Tetragonal Cs2HBr from first principles

This crystal was modelled from Cs2HCl (P4/mbm; itself a randomly generated crystal) by replacing Cl by Br.

GPAW relaxed the cell in PBE, with GPAW's PBE PAW data sets, plane waves to 600 eV, Gaussian smearing of 0.02 eV. That geometry also served for the hybrid PBE0@PBE (GPAW) and r2SCAN (VASP). A copy was also relaxed with the machine-learned potential SevenNet-l3i5+D3(BJ).

Computing times, on virtual CPUs of a shared server
Method | k-points | One run
PBE (GPAW) | 3×3×6 | 91 s on 2 CPUs
r2SCAN (VASP) | 3×3×6 | not given
PBE0@PBE (GPAW) | 2×2×4 | 1.7 min on 2 CPUs
SevenNet-l3i5+D3(BJ) | n/a | under 1 s on 1 CPU
One run is the wall time to compute the 8-atom cell from scratch, at fixed geometry with those k-points, plus any analysis of its bands, orbitals and charges, which differs between methods.

A machine-learned potential finds that this structure, once disturbed, distorts and gains at least 25 meV per atom. The formation energy's elemental references include the Br2 molecule.

data_Cs2HBr
_symmetry_space_group_name_H-M 'P4/mbm'
_symmetry_Int_Tables_number 127
_cell_length_a 8.557
_cell_length_b 8.557
_cell_length_c 4.22
_cell_angle_alpha 90
_cell_angle_beta 90
_cell_angle_gamma 90
loop_
_atom_site_label
_atom_site_fract_x
_atom_site_fract_y
_atom_site_fract_z
H1 0 0.5 0
Br1 0 0 0
Cs1 0.1872 0.3128 0.5

Cs has 4 Br at 3.77 and 2 H at 3.10 Å.

Property | Method and value
Band gap (eV) | PBE gives 3.08, PBE0@PBE gives 4.76, r2SCAN gives 3.52
Formation energy (eV/atom) | PBE gives −0.965, SevenNet-l3i5+D3(BJ) gives −0.998
Volume per atom (Å³) | PBE gives 38.63, SevenNet-l3i5+D3(BJ) gives 35.19
Bulk modulus (GPa) | SevenNet-l3i5+D3(BJ) gives 11
Harmonic-mean electron mass (m_e) | PBE gives 0.617
Harmonic-mean hole mass (m_e) | PBE gives 1.93

In PBE the gap is indirect; the valence edge is mainly H s; the conduction edge is mainly Cs s and Cs d.

At 0 K, PBE finds a vibration that is very soft or unstable.